Relaxed structures from a DFT study of the reaction N-InMe2* + NH3 + NH3 → N-InMe(NH2)* + CH4 + NH3 (co-reactant's ligand exchange; following N-H* + InMe3 → N-InMe2* + CH4; the grafted In is bonded to one N and two NH2 of the surface) on β-Si3N4(0001) with 6.0 NH2 and 6.0 NH per nm²

They can include metastable forms and reference structures, such as a clean host or a free molecule. Learned potentials proposed many of the starting structures, and made any amorphous part.

A slab (CH49InN70Si45), relaxed in r2SCAN+rVV10 with the first 60 atoms held:
166
Lattice="13.1581 0 0 -6.5791 11.3953 0 0 0 25" pbc="T T F"
H 10.907 0.976 6
H 6.859 1.361 6
H 1.971 1.461 6
H 4.328 4.775 6
H 0.28 5.159 6
H 8.55 5.26 6
H -2.251 8.573 6
H 6.859 8.958 6
H 1.971 9.058 6
H 4.546 1.866 6.36
H -0.657 2.727 6.36
H 9.268 3.005 6.359
H -2.033 5.664 6.36
H 5.922 6.525 6.36
H 2.69 6.803 6.359
H 4.546 9.463 6.36
H -0.657 10.323 6.36
H -3.89 10.602 6.359
N 8.772 0 7.197
Si 10.487 0.212 7.197
Si 7.731 1.378 7.197
Si 1.52 2.207 7.197
N -0.203 2.392 7.197
N 4.609 2.426 7.197
N 8.752 2.779 7.197
N 2.193 3.798 7.197
Si 3.908 4.011 7.197
Si 1.152 5.177 7.197
Si 8.099 6.006 7.197
N -1.97 6.225 7.197
N 6.376 6.19 7.197
N 2.173 6.577 7.197
N -4.386 7.597 7.197
Si -2.672 7.809 7.197
Si 7.731 8.975 7.197
Si 1.52 9.804 7.197
N -0.203 9.989 7.197
N 4.609 10.023 7.197
N -4.406 10.375 7.197
N 4.386 0 8.649
N 10.985 1.02 8.649
N 1.97 1.372 8.649
N 6.782 1.406 8.649
Si 5.059 1.591 8.649
Si -1.152 2.42 8.649
Si 9.251 3.586 8.649
N -2.193 3.798 8.649
N 4.406 4.818 8.649
N 0.203 5.205 8.649
N 8.549 5.171 8.649
Si -1.52 5.39 8.649
Si 5.427 6.218 8.649
Si 2.672 7.384 8.649
N 4.386 7.597 8.649
N -2.173 8.617 8.649
N 1.97 8.969 8.649
N 6.782 9.003 8.649
Si 5.059 9.188 8.649
Si -1.152 10.017 8.649
Si -3.908 11.183 8.649
N 8.774 0 10.124
Si 10.497 0.2 10.098
Si 7.743 1.392 10.098
Si 1.507 2.211 10.099
N -0.216 2.402 10.09
N 4.613 2.411 10.087
N 8.757 2.799 10.096
N 2.193 3.8 10.125
Si 3.914 4 10.108
Si 1.16 5.189 10.103
Si 8.085 6.009 10.102
N -1.958 6.213 10.098
N 6.36 6.193 10.1
N 2.183 6.592 10.1
N -4.388 7.601 10.135
Si -2.666 7.796 10.102
Si 7.728 8.986 10.106
Si 1.51 9.807 10.095
N -0.216 9.978 10.094
N 4.618 10.008 10.105
N -4.407 10.387 10.094
N 10.974 1.034 11.53
N 6.795 1.411 11.545
Si 5.075 1.561 11.529
Si -1.161 2.419 11.549
Si -3.916 11.201 11.549
N 1.953 1.376 11.551
Si 9.249 3.611 11.556
N 4.41 4.791 11.568
N 0.228 5.238 11.566
N 8.537 5.188 11.559
Si -1.494 5.394 11.563
Si 5.407 6.203 11.559
Si 2.678 7.4 11.557
N -2.166 8.589 11.562
N 1.959 8.976 11.556
N 6.787 9.011 11.57
Si 5.056 9.21 11.604
Si -1.162 9.993 11.552
N -2.195 11.373 11.627
N -2.189 3.81 11.651
N 4.387 7.601 11.654
N -0.142 2.43 12.923
N 4.558 2.392 12.904
N 8.739 2.751 12.941
N 6.422 6.228 12.934
N -0.153 10.025 12.938
N -4.407 10.329 12.941
Si 10.496 0.237 12.995
Si 7.717 1.385 13.011
Si 1.552 2.222 13.014
Si 3.933 3.966 13.042
Si 1.169 5.164 13.025
Si 8.108 6.003 13.027
N -2.01 6.251 12.953
N 2.195 6.54 12.963
Si -2.68 7.819 13.025
Si 7.739 8.957 13.001
Si 1.547 9.851 12.981
N 4.566 10.072 12.975
N 8.777 0.029 13.167
N 2.214 3.809 13.156
N 8.77 7.592 13.19
H 4.158 1.766 13.599
H 9.518 2.659 13.598
H -0.483 3.101 13.61
H -2.422 5.613 13.632
H -3.641 10.273 13.612
H -0.481 10.734 13.596
H 2.932 6.56 13.668
H 5.92 6.511 13.768
N 10.894 1.221 14.364
N 6.722 1.288 14.425
N 2.12 1.417 14.425
N 0.176 5.089 14.436
N 8.648 5.181 14.443
H 1.729 8.029 14.442
N -2.252 8.741 14.425
H 11.872 1.427 14.509
N 4.539 4.499 14.544
H -1.277 8.979 14.537
N 2.021 9.005 14.466
N 6.823 9.066 14.534
H 1.871 0.464 14.627
H 6.017 1.999 14.563
H 8.39 4.212 14.565
H 5.551 4.433 14.575
H -0.498 5.825 14.59
H 4.292 5.429 14.903
In 4.396 9.19 14.899
H 6.894 10.027 14.86
H 10.463 0.926 15.228
H 2.26 1.981 15.249
H 7.291 8.495 15.233
H 7.239 1.12 15.277
H 0.665 4.838 15.284
H 8.604 5.7 15.308
H -2.654 8.407 15.29
H 1.574 9.459 15.258
N 4.289 7.163 15.512
H 5.102 6.95 16.088
H 3.514 7.116 16.17
C 4.437 10.41 16.718
H 5.243 11.147 16.717
H 3.497 10.945 16.879
H 4.583 9.746 17.573

A slab (CH49InN70Si45), relaxed in r2SCAN+rVV10 with the first 60 atoms held:
166
Lattice="13.1581 0 0 -6.5791 11.3953 0 0 0 25" pbc="T T F"
H 10.907 0.976 6
H 6.859 1.361 6
H 1.971 1.461 6
H 4.328 4.775 6
H 0.28 5.159 6
H 8.55 5.26 6
H -2.251 8.573 6
H 6.859 8.958 6
H 1.971 9.058 6
H 4.546 1.866 6.36
H -0.657 2.727 6.36
H 9.268 3.005 6.359
H -2.033 5.664 6.36
H 5.922 6.525 6.36
H 2.69 6.803 6.359
H 4.546 9.463 6.36
H -0.657 10.323 6.36
H -3.89 10.602 6.359
N 8.772 0 7.197
Si 10.487 0.212 7.197
Si 7.731 1.378 7.197
Si 1.52 2.207 7.197
N -0.203 2.392 7.197
N 4.609 2.426 7.197
N 8.752 2.779 7.197
N 2.193 3.798 7.197
Si 3.908 4.011 7.197
Si 1.152 5.177 7.197
Si 8.099 6.006 7.197
N -1.97 6.225 7.197
N 6.376 6.19 7.197
N 2.173 6.577 7.197
N -4.386 7.597 7.197
Si -2.672 7.809 7.197
Si 7.731 8.975 7.197
Si 1.52 9.804 7.197
N -0.203 9.989 7.197
N 4.609 10.023 7.197
N -4.406 10.375 7.197
N 4.386 0 8.649
N 10.985 1.02 8.649
N 1.97 1.372 8.649
N 6.782 1.406 8.649
Si 5.059 1.591 8.649
Si -1.152 2.42 8.649
Si 9.251 3.586 8.649
N -2.193 3.798 8.649
N 4.406 4.818 8.649
N 0.203 5.205 8.649
N 8.549 5.171 8.649
Si -1.52 5.39 8.649
Si 5.427 6.218 8.649
Si 2.672 7.384 8.649
N 4.386 7.597 8.649
N -2.173 8.617 8.649
N 1.97 8.969 8.649
N 6.782 9.003 8.649
Si 5.059 9.188 8.649
Si -1.152 10.017 8.649
Si -3.908 11.183 8.649
N 8.77 0 10.127
Si 10.494 0.2 10.097
Si 7.739 1.392 10.099
Si 1.508 2.209 10.099
N -0.213 2.4 10.089
N 4.613 2.412 10.094
N 8.758 2.794 10.092
N 2.196 3.799 10.128
Si 3.917 4.005 10.11
Si 1.16 5.188 10.102
Si 8.091 6.007 10.098
N -1.954 6.215 10.096
N 6.364 6.199 10.101
N 2.181 6.59 10.099
N -4.385 7.6 10.125
Si -2.665 7.795 10.099
Si 7.728 8.98 10.104
Si 1.508 9.807 10.097
N -0.218 9.985 10.095
N 4.617 10.01 10.102
N -4.41 10.385 10.096
N 10.975 1.029 11.529
N 6.788 1.417 11.549
Si 5.067 1.567 11.545
Si -1.162 2.414 11.547
Si 9.258 3.607 11.548
N 8.571 5.187 11.54
N 1.948 1.37 11.553
N -2.183 3.806 11.646
N 4.413 4.804 11.573
N 0.227 5.234 11.564
Si -1.495 5.39 11.56
Si 5.423 6.22 11.568
Si 2.676 7.399 11.556
N 4.382 7.603 11.637
N -2.165 8.593 11.557
N 1.955 8.974 11.555
N 6.781 8.985 11.566
Si 5.052 9.207 11.598
Si -1.165 9.998 11.553
Si -3.927 11.19 11.557
N -2.205 11.377 11.643
N -0.154 2.426 12.928
N 4.542 2.398 12.933
N 8.746 2.747 12.932
N -0.157 10.026 12.938
Si 10.497 0.231 12.994
Si 7.725 1.382 13.006
Si 1.537 2.218 13.007
Si 3.916 3.98 13.022
Si 1.163 5.166 13.024
Si 8.11 5.992 13.006
N -2.001 6.249 12.952
N 6.423 6.217 12.956
N 2.191 6.537 12.959
Si -2.68 7.813 13.013
Si 7.724 8.93 13.002
Si 1.543 9.847 12.983
N 4.568 10.068 12.968
N -4.434 10.318 12.951
N 2.2 3.801 13.146
N 8.778 0.024 13.158
N 8.774 7.578 13.152
H 4.08 1.764 13.584
H 9.521 2.661 13.594
H -0.493 3.107 13.607
H -2.43 5.612 13.623
H -3.66 10.248 13.614
H -0.482 10.732 13.601
H 5.935 5.707 13.707
H 2.876 6.612 13.712
N 10.887 1.214 14.366
N 6.728 1.288 14.419
N 2.111 1.4 14.42
N 4.59 4.658 14.448
N 0.174 5.09 14.438
N 8.655 5.169 14.423
N -2.269 8.738 14.417
H 11.867 1.418 14.506
H 6.02 2.004 14.508
H 8.363 4.21 14.543
H 1.707 8.058 14.505
H -1.295 8.979 14.534
N 2.02 9.025 14.473
N 6.819 8.98 14.547
H 1.828 0.442 14.556
H -0.508 5.821 14.576
H 4.208 5.515 14.879
In 4.438 9.159 14.881
H 7.047 9.846 15.029
H 7.155 8.222 15.133
H 10.468 0.899 15.229
H 4.792 3.97 15.16
H 7.248 1.175 15.28
H 2.055 1.937 15.273
H 0.676 4.877 15.289
H 8.578 5.694 15.282
H -2.67 8.395 15.279
H 1.615 9.523 15.261
N 4.138 7.169 15.587
H 4.993 6.864 16.048
H 3.476 7.283 16.353
C 4.492 10.39 16.7
H 5.278 11.148 16.679
H 3.543 10.901 16.884
H 4.675 9.732 17.553

A slab (CH49InN70Si45), relaxed in r2SCAN+rVV10 with the first 60 atoms held:
166
Lattice="13.1581 0 0 -6.5791 11.3953 0 0 0 25" pbc="T T F"
H 10.907 0.976 6
H 6.859 1.361 6
H 1.971 1.461 6
H 4.328 4.775 6
H 0.28 5.159 6
H 8.55 5.26 6
H -2.251 8.573 6
H 6.859 8.958 6
H 1.971 9.058 6
H 4.546 1.866 6.36
H -0.657 2.727 6.36
H 9.268 3.005 6.359
H -2.033 5.664 6.36
H 5.922 6.525 6.36
H 2.69 6.803 6.359
H 4.546 9.463 6.36
H -0.657 10.323 6.36
H -3.89 10.602 6.359
N 8.772 0 7.197
Si 10.487 0.212 7.197
Si 7.731 1.378 7.197
Si 1.52 2.207 7.197
N -0.203 2.392 7.197
N 4.609 2.426 7.197
N 8.752 2.779 7.197
N 2.193 3.798 7.197
Si 3.908 4.011 7.197
Si 1.152 5.177 7.197
Si 8.099 6.006 7.197
N -1.97 6.225 7.197
N 6.376 6.19 7.197
N 2.173 6.577 7.197
N -4.386 7.597 7.197
Si -2.672 7.809 7.197
Si 7.731 8.975 7.197
Si 1.52 9.804 7.197
N -0.203 9.989 7.197
N 4.609 10.023 7.197
N -4.406 10.375 7.197
N 4.386 0 8.649
N 10.985 1.02 8.649
N 1.97 1.372 8.649
N 6.782 1.406 8.649
Si 5.059 1.591 8.649
Si -1.152 2.42 8.649
Si 9.251 3.586 8.649
N -2.193 3.798 8.649
N 4.406 4.818 8.649
N 0.203 5.205 8.649
N 8.549 5.171 8.649
Si -1.52 5.39 8.649
Si 5.427 6.218 8.649
Si 2.672 7.384 8.649
N 4.386 7.597 8.649
N -2.173 8.617 8.649
N 1.97 8.969 8.649
N 6.782 9.003 8.649
Si 5.059 9.188 8.649
Si -1.152 10.017 8.649
Si -3.908 11.183 8.649
Si 10.498 0.196 10.101
Si 7.743 1.391 10.098
Si 1.504 2.21 10.099
N -0.217 2.399 10.091
N 4.615 2.412 10.09
N 8.757 2.797 10.094
N 2.193 3.8 10.129
Si 3.913 3.998 10.098
Si 1.16 5.19 10.102
Si 8.087 6.009 10.102
N -1.962 6.214 10.095
N 6.361 6.194 10.098
N 2.185 6.59 10.098
N -4.388 7.601 10.135
Si -2.666 7.798 10.102
Si 7.728 8.987 10.108
Si 1.51 9.807 10.096
N -0.216 9.982 10.093
N 4.619 10.003 10.11
N -4.405 10.389 10.094
N 2.195 11.394 10.123
N 10.98 1.017 11.538
N 6.797 1.417 11.548
Si 5.081 1.576 11.54
Si -1.167 2.409 11.549
Si -3.906 11.205 11.545
N 1.955 1.378 11.552
Si 9.246 3.604 11.558
N -2.192 3.804 11.646
N 4.411 4.799 11.551
N 0.22 5.233 11.56
N 8.535 5.183 11.557
Si -1.502 5.388 11.557
Si 5.413 6.21 11.555
Si 2.675 7.399 11.558
N -2.166 8.596 11.56
N 1.956 8.971 11.554
N 6.792 9.013 11.576
Si 5.059 9.214 11.618
Si -1.159 10 11.553
N -2.188 11.387 11.633
N 4.389 7.599 11.667
N -0.149 2.433 12.923
N 4.562 2.428 12.917
N 8.742 2.746 12.943
N -2.014 6.25 12.943
N 6.429 6.212 12.936
N -0.154 10.022 12.938
N -4.385 10.331 12.935
Si 10.502 0.224 13.014
Si 7.727 1.376 13.011
Si 1.54 2.215 13.012
Si 3.905 3.996 13.001
Si 1.15 5.166 13.022
Si 8.122 6.002 13.025
N 2.183 6.535 12.957
Si -2.676 7.821 13.023
Si 7.752 8.968 13.004
Si 1.546 9.842 12.985
N 4.574 10.053 13.005
N 8.78 0.016 13.149
N 2.198 3.804 13.174
N -4.385 7.595 13.19
H 4.161 1.802 13.613
H 9.524 2.638 13.598
H -0.493 3.107 13.606
H -2.431 5.612 13.62
H 2.96 6.451 13.614
H -3.615 10.268 13.602
H -0.478 10.728 13.6
H 5.983 6.675 13.719
N 10.861 1.233 14.369
N 6.732 1.276 14.425
N 2.11 1.392 14.421
N 4.387 4.837 14.415
N 0.152 5.093 14.429
N 8.676 5.184 14.435
N -2.243 8.734 14.425
H 1.859 0.424 14.544
H 11.836 1.462 14.5
H 1.682 8.043 14.5
H -1.269 8.975 14.54
N 2.021 9.001 14.465
N 6.842 9.079 14.525
H 6.067 2.021 14.577
H 8.428 4.217 14.576
H 5.374 4.928 14.602
H -0.526 5.828 14.568
H 6.796 10.054 14.811
In 4.382 9.056 14.897
H 10.476 0.835 15.225
H 7.26 1.083 15.267
H 2.045 1.913 15.283
H 3.883 4.607 15.257
H 0.63 4.856 15.286
H 8.706 5.712 15.293
H -2.651 8.409 15.29
H 7.328 8.576 15.261
H 1.685 9.516 15.275
H 3.486 6.688 16.069
H 5.255 6.656 16.082
C 4.381 7.298 16.184
N 4.254 10.563 16.404
H 5.058 11.181 16.468
H 4.387 7.729 17.188
H 4.211 10.103 17.31

A slab (CH49InN70Si45), relaxed in r2SCAN+rVV10 with the first 60 atoms held:
166
Lattice="13.1581 0 0 -6.5791 11.3953 0 0 0 25" pbc="T T F"
H 10.907 0.976 6
H 6.859 1.361 6
H 1.971 1.461 6
H 4.328 4.775 6
H 0.28 5.159 6
H 8.55 5.26 6
H -2.251 8.573 6
H 6.859 8.958 6
H 1.971 9.058 6
H 4.546 1.866 6.36
H -0.657 2.727 6.36
H 9.268 3.005 6.359
H -2.033 5.664 6.36
H 5.922 6.525 6.36
H 2.69 6.803 6.359
H 4.546 9.463 6.36
H -0.657 10.323 6.36
H -3.89 10.602 6.359
N 8.772 0 7.197
Si 10.487 0.212 7.197
Si 7.731 1.378 7.197
Si 1.52 2.207 7.197
N -0.203 2.392 7.197
N 4.609 2.426 7.197
N 8.752 2.779 7.197
N 2.193 3.798 7.197
Si 3.908 4.011 7.197
Si 1.152 5.177 7.197
Si 8.099 6.006 7.197
N -1.97 6.225 7.197
N 6.376 6.19 7.197
N 2.173 6.577 7.197
N -4.386 7.597 7.197
Si -2.672 7.809 7.197
Si 7.731 8.975 7.197
Si 1.52 9.804 7.197
N -0.203 9.989 7.197
N 4.609 10.023 7.197
N -4.406 10.375 7.197
N 4.386 0 8.649
N 10.985 1.02 8.649
N 1.97 1.372 8.649
N 6.782 1.406 8.649
Si 5.059 1.591 8.649
Si -1.152 2.42 8.649
Si 9.251 3.586 8.649
N -2.193 3.798 8.649
N 4.406 4.818 8.649
N 0.203 5.205 8.649
N 8.549 5.171 8.649
Si -1.52 5.39 8.649
Si 5.427 6.218 8.649
Si 2.672 7.384 8.649
N 4.386 7.597 8.649
N -2.173 8.617 8.649
N 1.97 8.969 8.649
N 6.782 9.003 8.649
Si 5.059 9.188 8.649
Si -1.152 10.017 8.649
Si -3.908 11.183 8.649
N 8.774 0 10.124
Si 10.497 0.2 10.097
Si 7.743 1.392 10.098
Si 1.507 2.211 10.099
N -0.216 2.402 10.09
N 4.613 2.411 10.087
N 8.757 2.799 10.096
N 2.193 3.8 10.124
Si 3.914 4 10.108
Si 1.16 5.189 10.103
Si 8.085 6.009 10.102
N -1.959 6.213 10.097
N 6.359 6.193 10.101
N 2.183 6.592 10.1
N -4.388 7.6 10.134
Si -2.667 7.796 10.101
Si 7.728 8.986 10.106
Si 1.51 9.807 10.095
N -0.216 9.979 10.094
N 4.618 10.007 10.105
N -4.406 10.387 10.094
N 10.973 1.033 11.53
N 6.795 1.411 11.545
Si 5.075 1.562 11.529
Si -1.161 2.418 11.549
Si -3.916 11.201 11.549
N 1.953 1.375 11.55
Si 9.249 3.611 11.556
N 4.41 4.791 11.568
N 0.227 5.238 11.565
N 8.538 5.189 11.559
Si -1.494 5.393 11.562
Si 5.408 6.202 11.56
Si 2.678 7.4 11.557
N -2.166 8.59 11.562
N 1.96 8.976 11.555
N 6.788 9.01 11.57
Si 5.057 9.21 11.605
Si -1.162 9.994 11.551
N -2.195 11.374 11.627
N -2.189 3.81 11.651
N 4.388 7.6 11.655
N -0.143 2.428 12.924
N 4.56 2.393 12.905
N 8.738 2.752 12.941
N 6.423 6.224 12.936
N -0.153 10.024 12.938
N -4.408 10.329 12.941
Si 10.496 0.237 12.995
Si 7.716 1.385 13.011
Si 1.551 2.221 13.013
Si 3.93 3.966 13.041
Si 1.168 5.164 13.024
Si 8.11 6.003 13.027
N -2.009 6.252 12.952
N 2.193 6.54 12.962
Si -2.679 7.819 13.025
Si 7.739 8.957 13.001
Si 1.547 9.851 12.981
N 4.567 10.072 12.975
N 8.777 0.029 13.166
N 2.211 3.808 13.152
N 8.771 7.592 13.19
H 4.159 1.768 13.6
H 9.517 2.659 13.598
H -0.484 3.1 13.61
H -2.422 5.612 13.628
H -3.642 10.274 13.612
H -0.481 10.733 13.596
H 2.928 6.563 13.67
H 5.921 6.505 13.771
N 10.891 1.222 14.365
N 6.722 1.286 14.425
N 2.123 1.418 14.424
N 0.176 5.089 14.436
N 8.657 5.183 14.441
H 1.726 8.031 14.445
N -2.251 8.74 14.426
H 11.869 1.429 14.51
N 4.524 4.502 14.546
H -1.276 8.978 14.537
N 2.02 9.006 14.466
N 6.824 9.064 14.534
H 1.874 0.466 14.628
H 6.018 1.996 14.567
H 8.398 4.217 14.576
H 5.535 4.438 14.59
H -0.497 5.825 14.589
H 4.27 5.431 14.904
In 4.396 9.19 14.899
H 6.892 10.026 14.859
H 10.46 0.925 15.228
H 2.265 1.985 15.246
H 7.293 8.495 15.233
H 7.241 1.112 15.276
H 0.665 4.837 15.283
H 8.665 5.708 15.302
H -2.653 8.407 15.291
H 1.577 9.463 15.258
N 4.281 7.164 15.513
H 5.099 6.945 16.079
H 3.514 7.123 16.182
C 4.434 10.409 16.719
H 5.242 11.144 16.722
H 3.495 10.948 16.874
H 4.573 9.745 17.575

A slab (CH49InN70Si45), relaxed in r2SCAN+rVV10 with the first 60 atoms held:
166
Lattice="13.1581 0 0 -6.5791 11.3953 0 0 0 25" pbc="T T F"
H 10.907 0.976 6
H 6.859 1.361 6
H 1.971 1.461 6
H 4.328 4.775 6
H 0.28 5.159 6
H 8.55 5.26 6
H -2.251 8.573 6
H 6.859 8.958 6
H 1.971 9.058 6
H 4.546 1.866 6.36
H -0.657 2.727 6.36
H 9.268 3.005 6.359
H -2.033 5.664 6.36
H 5.922 6.525 6.36
H 2.69 6.803 6.359
H 4.546 9.463 6.36
H -0.657 10.323 6.36
H -3.89 10.602 6.359
N 8.772 0 7.197
Si 10.487 0.212 7.197
Si 7.731 1.378 7.197
Si 1.52 2.207 7.197
N -0.203 2.392 7.197
N 4.609 2.426 7.197
N 8.752 2.779 7.197
N 2.193 3.798 7.197
Si 3.908 4.011 7.197
Si 1.152 5.177 7.197
Si 8.099 6.006 7.197
N -1.97 6.225 7.197
N 6.376 6.19 7.197
N 2.173 6.577 7.197
N -4.386 7.597 7.197
Si -2.672 7.809 7.197
Si 7.731 8.975 7.197
Si 1.52 9.804 7.197
N -0.203 9.989 7.197
N 4.609 10.023 7.197
N -4.406 10.375 7.197
N 4.386 0 8.649
N 10.985 1.02 8.649
N 1.97 1.372 8.649
N 6.782 1.406 8.649
Si 5.059 1.591 8.649
Si -1.152 2.42 8.649
Si 9.251 3.586 8.649
N -2.193 3.798 8.649
N 4.406 4.818 8.649
N 0.203 5.205 8.649
N 8.549 5.171 8.649
Si -1.52 5.39 8.649
Si 5.427 6.218 8.649
Si 2.672 7.384 8.649
N 4.386 7.597 8.649
N -2.173 8.617 8.649
N 1.97 8.969 8.649
N 6.782 9.003 8.649
Si 5.059 9.188 8.649
Si -1.152 10.017 8.649
Si -3.908 11.183 8.649
Si 10.498 0.197 10.101
Si 7.743 1.391 10.098
Si 1.504 2.21 10.099
N -0.217 2.399 10.091
N 4.615 2.412 10.09
N 8.757 2.798 10.094
N 2.193 3.8 10.13
Si 3.913 3.998 10.098
Si 1.159 5.19 10.102
Si 8.087 6.008 10.102
N -1.962 6.213 10.095
N 6.361 6.195 10.098
N 2.185 6.59 10.097
N -4.388 7.601 10.135
Si -2.666 7.798 10.102
Si 7.728 8.988 10.108
Si 1.51 9.806 10.096
N -0.216 9.981 10.093
N 4.618 10.003 10.11
N -4.404 10.388 10.094
N 2.195 11.394 10.121
N 10.98 1.016 11.538
N 6.797 1.417 11.548
Si 5.082 1.576 11.54
Si -1.168 2.409 11.55
Si -3.904 11.205 11.544
N 1.955 1.377 11.551
Si 9.245 3.604 11.559
N -2.193 3.804 11.647
N 4.411 4.799 11.551
N 0.219 5.232 11.559
N 8.534 5.183 11.558
Si -1.503 5.388 11.557
Si 5.413 6.21 11.555
Si 2.675 7.398 11.558
N -2.166 8.595 11.56
N 1.956 8.97 11.553
N 6.792 9.015 11.576
Si 5.059 9.214 11.618
Si -1.158 9.999 11.554
N -2.187 11.387 11.633
N 4.388 7.6 11.666
N -0.15 2.431 12.924
N 4.562 2.429 12.917
N 8.743 2.744 12.943
N -2.016 6.25 12.944
N 6.426 6.214 12.936
N -0.152 10.02 12.939
N -4.381 10.331 12.933
Si 10.502 0.224 13.014
Si 7.728 1.374 13.012
Si 1.54 2.214 13.012
Si 3.903 3.996 13
Si 1.148 5.164 13.021
Si 8.12 6.004 13.026
N 2.183 6.532 12.955
Si -2.677 7.821 13.023
Si 7.753 8.972 13.005
Si 1.548 9.839 12.986
N 4.575 10.053 13.005
N 8.78 0.014 13.15
N 2.197 3.803 13.172
N 8.771 7.596 13.191
H 4.157 1.802 13.611
H 9.526 2.635 13.597
H -0.493 3.104 13.608
H -2.436 5.613 13.62
H 2.96 6.447 13.612
H -3.612 10.268 13.6
H -0.476 10.727 13.601
H 5.982 6.682 13.718
N 10.861 1.232 14.369
N 6.733 1.273 14.425
N 2.113 1.393 14.42
N 4.381 4.839 14.414
N 0.151 5.092 14.428
N 8.673 5.183 14.435
N -2.245 8.735 14.426
H 1.867 0.425 14.549
H 11.836 1.461 14.506
H 1.684 8.034 14.49
H -1.271 8.974 14.542
N 2.024 8.991 14.462
N 6.845 9.096 14.525
H 6.067 2.018 14.575
H 8.427 4.213 14.563
H 5.367 4.93 14.602
H -0.529 5.824 14.567
H 6.797 10.074 14.798
In 4.382 9.058 14.897
H 10.466 0.838 15.222
H 7.261 1.083 15.267
H 2.056 1.917 15.281
H 3.877 4.602 15.255
H 0.631 4.858 15.286
H 8.673 5.703 15.299
H -2.654 8.408 15.29
H 7.331 8.602 15.267
H 1.69 9.503 15.275
H 5.326 6.658 16.019
H 3.562 6.691 16.13
C 4.463 7.3 16.181
N 4.192 10.561 16.404
H 4.992 11.18 16.498
H 4.541 7.731 17.183
H 4.127 10.093 17.305
